Relaxed surfaces of Si5Fe5NiCo9 (Pmn21)

Miller indices refer to the conventional cell with roughly a = 4.0 Å, b = 19.8 Å, c = 5.6 Å. A slab's termination, or an adsorbate's site, needn't be the most stable one. Unless it was free, the lattice is the bulk crystal's, which may come from another functional.

A (010) slab (18 Co, 10 Fe, 2 Ni and 10 Si atoms, net moment 53.1 μB), relaxed in RPBE:
40
Lattice="4.0187 0 0 0 5.6441 0 0 0 32.5408" pbc="T T F"
Fe 2.009 5.586 7.148
Si 2.009 2.834 7.211
Ni 0 1.432 7.307
Co 0 4.195 7.344
Si 0 0.004 9.198
Co 2.009 1.401 9.249
Fe 0 2.824 9.266
Co 2.009 4.246 9.258
Fe 2.009 0 11.245
Si 2.009 2.818 11.237
Co 0 1.399 11.261
Co 0 4.243 11.261
Si 0 0.001 13.26
Co 2.009 1.412 13.259
Fe 0 2.823 13.255
Co 2.009 4.233 13.258
Fe 2.009 0 15.266
Co 0 1.411 15.267
Si 2.009 2.822 15.265
Co 0 4.234 15.267
Si 0 0 17.276
Co 2.009 1.412 17.274
Fe 0 2.822 17.275
Co 2.009 4.233 17.274
Fe 2.009 0.001 19.286
Co 0 1.411 19.283
Si 2.009 2.823 19.281
Co 0 4.234 19.282
Co 2.009 1.421 21.28
Fe 0 2.822 21.296
Co 2.009 4.221 21.279
Si 0 5.64 21.304
Fe 2.009 0.002 23.275
Co 0 1.424 23.282
Si 2.009 2.826 23.343
Co 0 4.223 23.291
Co 2.009 1.373 25.197
Ni 2.009 4.254 25.234
Si 0 0.012 25.33
Fe 0 2.764 25.393

A (010) slab with H added as an adsorbate (36 Co, 20 Fe, 1 H, 4 Ni and 20 Si atoms, net moment 106.4 μB), relaxed in RPBE with the first 64 atoms held:
81
Lattice="4.0187 5.6441 0 -4.0187 5.6441 0 0 0 32.5408" pbc="T T F"
Fe -2.009 5.586 5.898
Fe 2.009 5.586 5.898
Si -2.009 2.834 5.961
Si 2.009 2.834 5.961
Ni 0 1.432 6.057
Co 0 4.195 6.094
Ni 0 7.076 6.057
Co 0 9.84 6.094
Si 0 0.004 7.948
Si 0 5.648 7.948
Fe 0 2.824 8.016
Co -2.009 4.246 8.008
Co 2.009 4.246 8.008
Co -2.009 7.045 7.999
Co 2.009 7.045 7.999
Fe 0 8.468 8.016
Co 0 1.399 10.011
Co 0 4.243 10.011
Fe -2.009 5.644 9.995
Fe 2.009 5.644 9.995
Co 0 7.043 10.011
Si -2.009 8.462 9.987
Si 2.009 8.462 9.987
Co 0 9.887 10.011
Si 0 0.001 12.01
Fe 0 2.823 12.005
Co -2.009 4.233 12.008
Co 2.009 4.233 12.008
Si 0 5.645 12.01
Co -2.009 7.056 12.009
Co 2.009 7.056 12.009
Fe 0 8.467 12.005
Co 0 1.411 14.017
Si -2.009 2.822 14.015
Si 2.009 2.822 14.015
Co 0 4.234 14.017
Fe -2.009 5.644 14.016
Fe 2.009 5.644 14.016
Co 0 7.055 14.017
Co 0 9.878 14.017
Si 0 0 16.026
Fe 0 2.822 16.025
Co -2.009 4.233 16.024
Co 2.009 4.233 16.024
Si 0 5.644 16.026
Co -2.009 7.056 16.024
Co 2.009 7.056 16.024
Fe 0 8.466 16.025
Co 0 1.411 18.033
Si -2.009 2.823 18.031
Si 2.009 2.823 18.031
Co 0 4.234 18.032
Fe -2.009 5.645 18.036
Fe 2.009 5.645 18.036
Co 0 7.055 18.033
Co 0 9.878 18.032
Fe 0 2.822 20.046
Co -2.009 4.221 20.029
Co 2.009 4.221 20.029
Co -2.009 7.065 20.03
Co 2.009 7.065 20.03
Fe 0 8.466 20.046
Si 0 5.64 20.054
Si 0 11.284 20.054
Co 0.005 1.43 22.036
Si 2.009 2.832 22.046
Co 0 4.22 22.046
Fe 2.009 5.634 22.032
Fe -2.009 5.651 22.026
Co -0.005 7.074 22.036
Co 0 9.864 22.046
Si -2.009 2.829 22.09
Co 2.009 7.024 23.932
Co -2.009 7.069 23.939
Ni 2.009 4.228 24.001
Ni -2.009 4.255 23.976
Si 0.006 0.017 24.058
Si -0.006 5.661 24.058
Fe -0.017 2.753 24.187
Fe 0.017 8.397 24.187
H -2.009 8.437 24.996

A (010) slab with OH added as an adsorbate (36 Co, 20 Fe, 1 H, 4 Ni, 1 O and 20 Si atoms, net moment 106.8 μB), relaxed in RPBE with the first 64 atoms held:
82
Lattice="4.0187 5.6441 0 -4.0187 5.6441 0 0 0 32.5408" pbc="T T F"
Fe -2.009 5.586 5.898
Fe 2.009 5.586 5.898
Si -2.009 2.834 5.961
Si 2.009 2.834 5.961
Ni 0 1.432 6.057
Co 0 4.195 6.094
Ni 0 7.076 6.057
Co 0 9.84 6.094
Si 0 0.004 7.948
Si 0 5.648 7.948
Fe 0 2.824 8.016
Co -2.009 4.246 8.008
Co 2.009 4.246 8.008
Co -2.009 7.045 7.999
Co 2.009 7.045 7.999
Fe 0 8.468 8.016
Co 0 1.399 10.011
Co 0 4.243 10.011
Fe -2.009 5.644 9.995
Fe 2.009 5.644 9.995
Co 0 7.043 10.011
Si -2.009 8.462 9.987
Si 2.009 8.462 9.987
Co 0 9.887 10.011
Si 0 0.001 12.01
Fe 0 2.823 12.005
Co -2.009 4.233 12.008
Co 2.009 4.233 12.008
Si 0 5.645 12.01
Co -2.009 7.056 12.009
Co 2.009 7.056 12.009
Fe 0 8.467 12.005
Co 0 1.411 14.017
Si -2.009 2.822 14.015
Si 2.009 2.822 14.015
Co 0 4.234 14.017
Fe -2.009 5.644 14.016
Fe 2.009 5.644 14.016
Co 0 7.055 14.017
Co 0 9.878 14.017
Si 0 0 16.026
Fe 0 2.822 16.025
Co -2.009 4.233 16.024
Co 2.009 4.233 16.024
Si 0 5.644 16.026
Co -2.009 7.056 16.024
Co 2.009 7.056 16.024
Fe 0 8.466 16.025
Co 0 1.411 18.033
Si -2.009 2.823 18.031
Si 2.009 2.823 18.031
Co 0 4.234 18.032
Fe -2.009 5.645 18.036
Fe 2.009 5.645 18.036
Co 0 7.055 18.033
Co 0 9.878 18.032
Fe 0 2.822 20.046
Co -2.009 4.221 20.029
Co 2.009 4.221 20.029
Co -2.009 7.065 20.03
Co 2.009 7.065 20.03
Fe 0 8.466 20.046
Si 0 5.64 20.054
Si 0 11.284 20.054
Fe 2.006 5.658 21.997
Co -0.019 7.07 22.039
Co -0.001 9.851 22.009
Co 0.008 1.432 22.059
Si -1.993 2.827 22.088
Si 1.996 2.812 22.084
Co -0.002 4.22 22.055
Fe -2.012 5.666 22.052
Ni 2.005 4.282 23.918
Co 2.026 7.009 23.929
Ni -1.993 4.244 23.976
Co -1.992 7.064 24.042
Si -0.018 11.207 23.998
Si -0.002 5.672 24.061
Fe 0.037 8.422 24.108
Fe -0.012 2.789 24.284
O 1.091 2.12 25.767
H 1.62 2.804 26.213

A (010) slab with OH added as an adsorbate (36 Co, 20 Fe, 1 H, 4 Ni, 1 O and 20 Si atoms, net moment 106.3 μB), relaxed in RPBE with the first 64 atoms held:
82
Lattice="4.0187 5.6441 0 -4.0187 5.6441 0 0 0 32.5408" pbc="T T F"
Fe -2.009 5.586 5.898
Fe 2.009 5.586 5.898
Si -2.009 2.834 5.961
Si 2.009 2.834 5.961
Ni 0 1.432 6.057
Co 0 4.195 6.094
Ni 0 7.076 6.057
Co 0 9.84 6.094
Si 0 0.004 7.948
Si 0 5.648 7.948
Fe 0 2.824 8.016
Co -2.009 4.246 8.008
Co 2.009 4.246 8.008
Co -2.009 7.045 7.999
Co 2.009 7.045 7.999
Fe 0 8.468 8.016
Co 0 1.399 10.011
Co 0 4.243 10.011
Fe -2.009 5.644 9.995
Fe 2.009 5.644 9.995
Co 0 7.043 10.011
Si -2.009 8.462 9.987
Si 2.009 8.462 9.987
Co 0 9.887 10.011
Si 0 0.001 12.01
Fe 0 2.823 12.005
Co -2.009 4.233 12.008
Co 2.009 4.233 12.008
Si 0 5.645 12.01
Co -2.009 7.056 12.009
Co 2.009 7.056 12.009
Fe 0 8.467 12.005
Co 0 1.411 14.017
Si -2.009 2.822 14.015
Si 2.009 2.822 14.015
Co 0 4.234 14.017
Fe -2.009 5.644 14.016
Fe 2.009 5.644 14.016
Co 0 7.055 14.017
Co 0 9.878 14.017
Si 0 0 16.026
Fe 0 2.822 16.025
Co -2.009 4.233 16.024
Co 2.009 4.233 16.024
Si 0 5.644 16.026
Co -2.009 7.056 16.024
Co 2.009 7.056 16.024
Fe 0 8.466 16.025
Co 0 1.411 18.033
Si -2.009 2.823 18.031
Si 2.009 2.823 18.031
Co 0 4.234 18.032
Fe -2.009 5.645 18.036
Fe 2.009 5.645 18.036
Co 0 7.055 18.033
Co 0 9.878 18.032
Fe 0 2.822 20.046
Co -2.009 4.221 20.029
Co 2.009 4.221 20.029
Co -2.009 7.065 20.03
Co 2.009 7.065 20.03
Fe 0 8.466 20.046
Si 0 5.64 20.054
Si 0 11.284 20.054
Co -0.017 1.431 22.04
Fe 2.011 5.618 22.014
Fe -2.008 5.659 22.03
Co 0.021 7.077 22.038
Si -2.006 2.838 22.102
Si 2.008 2.834 22.051
Co -0.016 4.211 22.063
Co 0.019 9.855 22.059
Co 2.012 6.896 23.924
Co -2.002 7.124 23.918
Si 0.002 0.025 24.043
Ni 2.013 4.187 23.973
Si 0.008 5.68 24.044
Ni -2.006 4.477 24.055
Fe -0.051 2.76 24.198
Fe 0.059 8.409 24.183
O -1.912 2.806 25.342
H -1.901 2.739 26.312

A (010) slab with OH added as an adsorbate (36 Co, 20 Fe, 1 H, 4 Ni, 1 O and 20 Si atoms, net moment 106.6 μB), relaxed in RPBE with the first 64 atoms held:
82
Lattice="4.0187 5.6441 0 -4.0187 5.6441 0 0 0 32.5408" pbc="T T F"
Fe -2.009 5.586 5.898
Fe 2.009 5.586 5.898
Si -2.009 2.834 5.961
Si 2.009 2.834 5.961
Ni 0 1.432 6.057
Co 0 4.195 6.094
Ni 0 7.076 6.057
Co 0 9.84 6.094
Si 0 0.004 7.948
Si 0 5.648 7.948
Fe 0 2.824 8.016
Co -2.009 4.246 8.008
Co 2.009 4.246 8.008
Co -2.009 7.045 7.999
Co 2.009 7.045 7.999
Fe 0 8.468 8.016
Co 0 1.399 10.011
Co 0 4.243 10.011
Fe -2.009 5.644 9.995
Fe 2.009 5.644 9.995
Co 0 7.043 10.011
Si -2.009 8.462 9.987
Si 2.009 8.462 9.987
Co 0 9.887 10.011
Si 0 0.001 12.01
Fe 0 2.823 12.005
Co -2.009 4.233 12.008
Co 2.009 4.233 12.008
Si 0 5.645 12.01
Co -2.009 7.056 12.009
Co 2.009 7.056 12.009
Fe 0 8.467 12.005
Co 0 1.411 14.017
Si -2.009 2.822 14.015
Si 2.009 2.822 14.015
Co 0 4.234 14.017
Fe -2.009 5.644 14.016
Fe 2.009 5.644 14.016
Co 0 7.055 14.017
Co 0 9.878 14.017
Si 0 0 16.026
Fe 0 2.822 16.025
Co -2.009 4.233 16.024
Co 2.009 4.233 16.024
Si 0 5.644 16.026
Co -2.009 7.056 16.024
Co 2.009 7.056 16.024
Fe 0 8.466 16.025
Co 0 1.411 18.033
Si -2.009 2.823 18.031
Si 2.009 2.823 18.031
Co 0 4.234 18.032
Fe -2.009 5.645 18.036
Fe 2.009 5.645 18.036
Co 0 7.055 18.033
Co 0 9.878 18.032
Fe 0 2.822 20.046
Co -2.009 4.221 20.029
Co 2.009 4.221 20.029
Co -2.009 7.065 20.03
Co 2.009 7.065 20.03
Fe 0 8.466 20.046
Si 0 5.64 20.054
Si 0 11.284 20.054
Co 0.003 1.424 22.038
Fe 2.015 5.641 22.006
Co -0.002 7.081 22.001
Co 0.011 9.861 22.049
Si -1.995 2.841 22.078
Si 1.992 2.824 22.086
Co -0.003 4.215 22.073
Fe -2.008 5.615 22.057
Co -2.029 7.025 23.932
Co 1.992 7.008 23.889
Ni 1.974 4.263 23.97
Si 0.004 5.74 24.002
Ni -2.055 4.23 24.088
Si 3.996 5.643 24.054
Fe -0.054 8.392 24.111
Fe -0.01 2.701 24.282
O -1.067 3.438 25.753
H -1.589 2.801 26.269

A (010) slab (36 Co, 20 Fe, 4 Ni and 20 Si atoms, net moment 106.6 μB), relaxed in RPBE with the first 64 atoms held:
80
Lattice="4.0187 5.6441 0 -4.0187 5.6441 0 0 0 32.5408" pbc="T T F"
Fe -2.009 5.586 5.898
Fe 2.009 5.586 5.898
Si -2.009 2.834 5.961
Si 2.009 2.834 5.961
Ni 0 1.432 6.057
Co 0 4.195 6.094
Ni 0 7.076 6.057
Co 0 9.84 6.094
Si 0 0.004 7.948
Si 0 5.648 7.948
Fe 0 2.824 8.016
Co -2.009 4.246 8.008
Co 2.009 4.246 8.008
Co -2.009 7.045 7.999
Co 2.009 7.045 7.999
Fe 0 8.468 8.016
Co 0 1.399 10.011
Co 0 4.243 10.011
Fe -2.009 5.644 9.995
Fe 2.009 5.644 9.995
Co 0 7.043 10.011
Si -2.009 8.462 9.987
Si 2.009 8.462 9.987
Co 0 9.887 10.011
Si 0 0.001 12.01
Fe 0 2.823 12.005
Co -2.009 4.233 12.008
Co 2.009 4.233 12.008
Si 0 5.645 12.01
Co -2.009 7.056 12.009
Co 2.009 7.056 12.009
Fe 0 8.467 12.005
Co 0 1.411 14.017
Si -2.009 2.822 14.015
Si 2.009 2.822 14.015
Co 0 4.234 14.017
Fe -2.009 5.644 14.016
Fe 2.009 5.644 14.016
Co 0 7.055 14.017
Co 0 9.878 14.017
Si 0 0 16.026
Fe 0 2.822 16.025
Co -2.009 4.233 16.024
Co 2.009 4.233 16.024
Si 0 5.644 16.026
Co -2.009 7.056 16.024
Co 2.009 7.056 16.024
Fe 0 8.466 16.025
Co 0 1.411 18.033
Si -2.009 2.823 18.031
Si 2.009 2.823 18.031
Co 0 4.234 18.032
Fe -2.009 5.645 18.036
Fe 2.009 5.645 18.036
Co 0 7.055 18.033
Co 0 9.878 18.032
Fe 0 2.822 20.046
Co -2.009 4.221 20.029
Co 2.009 4.221 20.029
Co -2.009 7.065 20.03
Co 2.009 7.065 20.03
Fe 0 8.466 20.046
Si 0 5.64 20.054
Si 0 11.284 20.054
Co 0.002 1.425 22.032
Co 0.003 4.226 22.041
Fe -2.007 5.648 22.024
Fe 2.012 5.65 22.022
Co 0.002 7.069 22.032
Co 0.002 9.871 22.04
Si -2.008 2.829 22.093
Si 2.012 2.829 22.093
Co -2.003 7.019 23.946
Co 2.012 7.021 23.946
Ni -2.006 4.255 23.984
Ni 2.015 4.259 23.982
Si 0.005 0.015 24.079
Fe 0.004 2.768 24.143
Si 0.004 5.658 24.078
Fe 0.004 8.412 24.138
